Relaxed structures: P4mm PbTiO3(100) on Fd-3m Ge(110)

3 cells of PbTiO3(100) on 2 of Ge(110), with [001] along [1-10]; the film is strained by −3.2% and −3.2% in the plane and +2.8% along its normal. The learned potential PET-MAD placed the film on the substrate, for up to three pairs of terminations. DFT then relaxed up to 6 Å on each side of the interface, with the rest of the substrate held and the rest of the film rigid, and the same atoms of each slab alone.

The interface (44 Ge, 4 H, 45 O, 15 Pb and 15 Ti atoms), relaxed in r2SCAN+rVV10:
123
Lattice="4.0008 0 0 0 11.316 0 0 0 56" pbc="T T F"
H 0.011 1.942 6.787
H 2.002 5.136 6.783
H 0.011 7.6 6.787
H 2.002 10.794 6.783
Ge 0.004 2.852 8.029
Ge 2.004 4.229 8.028
Ge 0.004 8.509 8.029
Ge 2.004 9.887 8.028
Ge 2.004 0.001 10
Ge 0.004 1.418 10
Ge 2.004 5.659 10
Ge 0.004 7.076 10
Ge 0.002 2.829 12.002
Ge 2.003 4.246 12.002
Ge 0.002 8.487 12.002
Ge 2.003 9.904 12.002
Ge 2 0 14.003
Ge 0 1.414 14.003
Ge 2 5.658 14.003
Ge 0 7.073 14.003
Ge 0 2.829 16.003
Ge 2 4.244 16.003
Ge 0 8.487 16.003
Ge 2 9.902 16.003
Ge 2 0 18.004
Ge 0 1.414 18.004
Ge 2 5.658 18.004
Ge 0 7.073 18.004
Ge 0 2.829 20.004
Ge 2 4.244 20.004
Ge 0 8.487 20.004
Ge 2 9.902 20.004
Ge 2 0 22.005
Ge 0 1.414 22.005
Ge 2 5.658 22.005
Ge 0 7.073 22.005
Ge 0.003 2.844 24.002
Ge 2.003 4.275 24.026
Ge 0 8.482 24.015
Ge 2 9.903 24.029
Ge 2.001 0.007 26.032
Ge 3.998 1.438 26.004
Ge 2.006 5.667 26.072
Ge 0.005 7.113 26.064
Ge 2 4.096 27.931
Ge 0.004 8.545 28.049
Ge 0.018 2.666 28.115
Ge 2.004 9.968 28.169
O 1.99 10.97 29.642
Pb 3.76 0.993 30.523
Pb 3.361 4.769 30.535
O 2.135 2.871 31.078
O 2.129 6.596 31.121
Pb 3.987 8.407 31.298
O 2.123 8.619 32.732
Ti 1.91 2.815 32.885
O 2.151 0.916 32.981
Ti 1.949 6.575 32.982
O 0.095 6.777 33.048
O 0.099 10.335 32.972
O 0.103 2.841 33.132
O 2.157 4.749 33.131
Ti 1.913 10.428 33.29
Pb 3.862 1.164 35.023
Pb 3.782 4.682 34.973
O 2.158 2.816 35.106
O 2.141 6.74 35.058
Pb 3.886 8.397 35.15
O 2.104 10.339 35.08
O 2.213 0.969 37.074
O 0.138 2.806 37.078
Ti 1.923 2.893 37.077
O 2.213 4.741 37.074
O 0.138 6.578 37.078
Ti 1.923 6.665 37.077
O 2.213 8.513 37.074
O 0.138 10.35 37.078
Ti 1.923 10.437 37.077
Pb 3.802 1.042 39.079
O 2.167 2.845 39.078
Pb 3.802 4.814 39.079
O 2.167 6.617 39.078
Pb 3.802 8.586 39.079
O 2.167 10.389 39.078
O 2.213 0.969 41.077
O 0.138 2.806 41.081
Ti 1.923 2.893 41.08
O 2.213 4.741 41.077
O 0.138 6.578 41.081
Ti 1.923 6.665 41.08
O 2.213 8.513 41.077
O 0.138 10.35 41.081
Ti 1.923 10.437 41.08
Pb 3.802 1.042 43.082
O 2.167 2.845 43.081
Pb 3.802 4.814 43.082
O 2.167 6.617 43.081
Pb 3.802 8.586 43.082
O 2.167 10.389 43.081
Ti 1.921 2.879 45.04
Ti 1.921 6.651 45.04
Ti 1.921 10.423 45.04
O 2.205 0.979 45.065
O 0.136 2.857 45.062
O 2.205 4.751 45.065
O 0.136 6.629 45.062
O 2.205 8.523 45.065
O 0.136 10.401 45.062
O 2.126 2.863 47.07
O 2.126 6.635 47.07
O 2.126 10.407 47.07
Pb 3.877 0.995 47.188
Pb 3.877 4.767 47.188
Pb 3.877 8.539 47.188
Ti 1.931 2.875 48.919
Ti 1.931 6.647 48.919
Ti 1.931 10.419 48.919
O 0.135 2.865 48.98
O 0.135 6.637 48.98
O 0.135 10.409 48.98
O 2.162 0.98 49.175
O 2.162 4.752 49.175
O 2.162 8.524 49.175

The strained slab of P4mm PbTiO3(100) alone (45 O, 15 Pb and 15 Ti atoms), relaxed in r2SCAN+rVV10:
75
Lattice="4.0008 0 0 0 11.316 0 0 0 32" pbc="T T F"
Pb 3.648 1.031 6.981
O 2.203 2.909 6.992
Pb 3.648 4.803 6.981
O 2.203 6.681 6.992
Pb 3.648 8.575 6.981
O 2.203 10.453 6.992
O 2.27 1.022 8.914
O 0.143 2.902 8.888
Ti 1.934 2.912 8.884
O 2.27 4.795 8.914
O 0.143 6.674 8.889
Ti 1.934 6.684 8.884
O 2.27 8.566 8.914
O 0.143 10.447 8.889
Ti 1.934 10.456 8.884
O 2.19 2.9 10.935
O 2.19 6.672 10.935
O 2.19 10.444 10.935
Pb 3.816 1.052 10.953
Pb 3.816 4.824 10.953
Pb 3.816 8.596 10.953
O 2.235 1.015 12.915
O 0.16 2.853 12.918
Ti 1.945 2.939 12.918
O 2.235 4.787 12.915
O 0.16 6.625 12.918
Ti 1.945 6.712 12.918
O 2.235 8.559 12.915
O 0.16 10.397 12.918
Ti 1.945 10.484 12.918
Pb 3.823 1.088 14.92
O 2.189 2.891 14.918
Pb 3.823 4.86 14.92
O 2.189 6.663 14.918
Pb 3.823 8.632 14.92
O 2.189 10.435 14.918
O 2.235 1.015 16.918
O 0.16 2.853 16.922
Ti 1.945 2.939 16.921
O 2.235 4.787 16.918
O 0.16 6.625 16.922
Ti 1.945 6.712 16.921
O 2.235 8.559 16.918
O 0.16 10.397 16.922
Ti 1.945 10.484 16.921
Pb 3.823 1.088 18.923
O 2.189 2.891 18.922
Pb 3.823 4.86 18.923
O 2.189 6.663 18.922
Pb 3.823 8.632 18.923
O 2.189 10.435 18.922
O 2.226 1.025 20.906
O 0.158 2.904 20.902
Ti 1.942 2.926 20.881
O 2.226 4.797 20.906
O 0.158 6.676 20.902
Ti 1.942 6.698 20.881
O 2.226 8.569 20.906
O 0.158 10.447 20.902
Ti 1.942 10.47 20.881
O 2.147 2.909 22.911
O 2.147 6.681 22.911
O 2.147 10.453 22.911
Pb 3.898 1.041 23.029
Pb 3.898 4.813 23.029
Pb 3.898 8.585 23.029
O 0.157 2.911 24.82
Ti 1.952 2.921 24.76
O 0.157 6.683 24.82
Ti 1.952 6.694 24.76
O 0.157 10.455 24.82
Ti 1.952 10.466 24.76
O 2.183 1.026 25.016
O 2.183 4.798 25.016
O 2.183 8.57 25.016

The interface (44 Ge, 4 H, 45 O, 15 Pb and 15 Ti atoms), relaxed in r2SCAN+rVV10:
123
Lattice="4.0008 0 0 0 11.316 0 0 0 56" pbc="T T F"
H 0.011 1.942 7.144
H 2.002 5.136 7.14
H 0.011 7.6 7.144
H 2.002 10.794 7.14
Ge 0.004 2.852 8.386
Ge 2.004 4.229 8.386
Ge 0.004 8.509 8.386
Ge 2.004 9.887 8.386
Ge 2.004 0.001 10.358
Ge 0.004 1.418 10.357
Ge 2.004 5.659 10.358
Ge 0.004 7.076 10.357
Ge 0.002 2.829 12.36
Ge 2.003 4.246 12.359
Ge 0.002 8.487 12.36
Ge 2.003 9.904 12.359
Ge 2 0 14.36
Ge 0 1.414 14.36
Ge 2 5.658 14.36
Ge 0 7.073 14.36
Ge 0 2.829 16.361
Ge 2 4.244 16.361
Ge 0 8.487 16.361
Ge 2 9.902 16.361
Ge 2 0 18.361
Ge 0 1.414 18.361
Ge 2 5.658 18.361
Ge 0 7.073 18.361
Ge 0 2.829 20.362
Ge 2 4.244 20.362
Ge 0 8.487 20.362
Ge 2 9.902 20.362
Ge 2 0 22.362
Ge 0 1.414 22.362
Ge 2 5.658 22.362
Ge 0 7.073 22.362
Ge 3.999 8.591 24.277
Ge 3.999 2.721 24.427
Ge 1.999 4.161 24.358
Ge 1.998 9.972 24.412
Ge 1.992 5.888 26.15
Ge 3.992 7.247 26.256
Ge 3.991 1.284 26.464
Ge 1.99 11.164 26.613
Ge 2.024 4.123 27.704
Ge 0.024 2.916 28.3
Ge 3.995 8.04 28.586
Ge 1.992 9.522 28.592
O 1.997 10.353 30.316
O 0.029 0.973 30.853
O 0.016 4.786 30.897
Ti 3.775 6.642 30.939
O 1.993 2.878 31.03
Ti 3.764 2.85 30.957
O 1.993 6.685 30.988
Ti 3.851 10.463 31.008
O 0.022 8.601 31.094
Pb 1.722 4.782 32.727
O 3.955 10.528 32.841
Pb 1.714 1.125 32.95
O 0.027 2.862 32.934
O 0.031 6.671 32.93
Pb 1.72 8.447 32.861
O 0.082 1.014 34.914
O 1.998 2.864 34.894
Ti 3.797 2.932 34.917
O 0.066 4.787 34.932
O 2.002 6.695 34.903
Ti 3.795 6.675 34.896
O 0.077 8.577 34.883
O 2.002 10.458 34.897
Ti 3.786 10.455 34.93
Pb 1.669 1.081 36.897
O 0.034 2.884 36.895
Pb 1.669 4.853 36.897
O 0.034 6.656 36.895
Pb 1.669 8.625 36.897
O 0.034 10.428 36.895
O 0.08 1.008 38.895
O 2.006 2.846 38.899
Ti 3.791 2.932 38.898
O 0.08 4.78 38.895
O 2.006 6.618 38.899
Ti 3.791 6.704 38.898
O 0.08 8.552 38.895
O 2.006 10.39 38.899
Ti 3.791 10.476 38.898
Pb 1.669 1.081 40.9
O 0.034 2.884 40.899
Pb 1.669 4.853 40.9
O 0.034 6.656 40.899
Pb 1.669 8.625 40.9
O 0.034 10.428 40.899
O 0.08 1.008 42.898
O 2.006 2.846 42.902
Ti 3.791 2.932 42.901
O 0.08 4.78 42.898
O 2.006 6.618 42.902
Ti 3.791 6.704 42.901
O 0.08 8.552 42.898
O 2.006 10.39 42.902
Ti 3.791 10.476 42.901
Pb 1.653 1.047 44.865
O 0.041 2.893 44.883
Pb 1.653 4.819 44.865
O 0.041 6.665 44.883
Pb 1.653 8.591 44.865
O 0.041 10.437 44.883
O 0.119 1.016 46.902
O 1.994 2.895 46.927
Ti 3.776 2.905 46.934
O 0.119 4.787 46.902
O 1.994 6.667 46.927
Ti 3.776 6.677 46.934
O 0.119 8.559 46.902
O 1.994 10.439 46.927
Ti 3.776 10.449 46.934
Pb 1.494 1.02 48.834
O 0.058 2.901 48.823
Pb 1.494 4.792 48.834
O 0.058 6.673 48.823
Pb 1.494 8.563 48.834
O 0.058 10.445 48.823

The strained slab of P4mm PbTiO3(100) alone (45 O, 15 Pb and 15 Ti atoms), relaxed in r2SCAN+rVV10:
75
Lattice="4.0008 0 0 0 11.316 0 0 0 32" pbc="T T F"
O 0.02 1.031 6.988
O 0.021 4.802 6.993
O 0.02 8.575 6.994
O 1.994 2.917 7.189
Ti 3.793 2.917 7.238
O 1.994 6.688 7.188
Ti 3.793 6.691 7.238
O 1.994 10.46 7.189
Ti 3.793 10.466 7.238
Pb 1.748 1.038 8.963
Pb 1.749 4.809 8.954
Pb 1.749 8.582 8.953
O 3.976 2.913 9.082
O 3.976 6.687 9.082
O 3.976 10.461 9.082
O 0.054 1.03 11.087
O 1.989 2.91 11.096
Ti 3.776 2.928 11.12
O 0.053 4.802 11.086
O 1.989 6.682 11.097
Ti 3.775 6.699 11.12
O 0.053 8.574 11.086
O 1.989 10.455 11.096
Ti 3.776 10.471 11.12
Pb 1.655 1.091 13.08
O 0.021 2.894 13.079
Pb 1.655 4.863 13.08
O 0.021 6.666 13.079
Pb 1.655 8.635 13.08
O 0.021 10.438 13.079
O 0.067 1.018 15.079
O 1.993 2.855 15.082
Ti 3.777 2.942 15.082
O 0.067 4.79 15.079
O 1.993 6.627 15.082
Ti 3.777 6.714 15.082
O 0.067 8.562 15.079
O 1.993 10.399 15.082
Ti 3.777 10.486 15.082
Pb 1.655 1.091 17.084
O 0.021 2.894 17.083
Pb 1.655 4.863 17.084
O 0.021 6.666 17.083
Pb 1.655 8.635 17.084
O 0.021 10.438 17.083
O 0.067 1.018 19.082
O 1.993 2.855 19.086
Ti 3.777 2.942 19.085
O 0.067 4.79 19.082
O 1.993 6.627 19.086
Ti 3.777 6.714 19.085
O 0.067 8.562 19.082
O 1.993 10.399 19.086
Ti 3.777 10.486 19.085
Pb 1.64 1.056 21.048
Pb 1.64 4.828 21.048
Pb 1.64 8.6 21.048
O 0.028 2.903 21.066
O 0.028 6.675 21.066
O 0.028 10.447 21.066
O 0.106 1.025 23.086
O 1.981 2.905 23.111
Ti 3.764 2.914 23.118
O 0.106 4.797 23.086
O 1.981 6.676 23.111
Ti 3.764 6.686 23.118
O 0.106 8.569 23.086
O 1.981 10.448 23.111
Ti 3.764 10.459 23.118
Pb 1.481 1.029 25.018
O 0.045 2.91 25.007
Pb 1.481 4.801 25.018
O 0.045 6.682 25.007
Pb 1.481 8.573 25.018
O 0.045 10.454 25.007
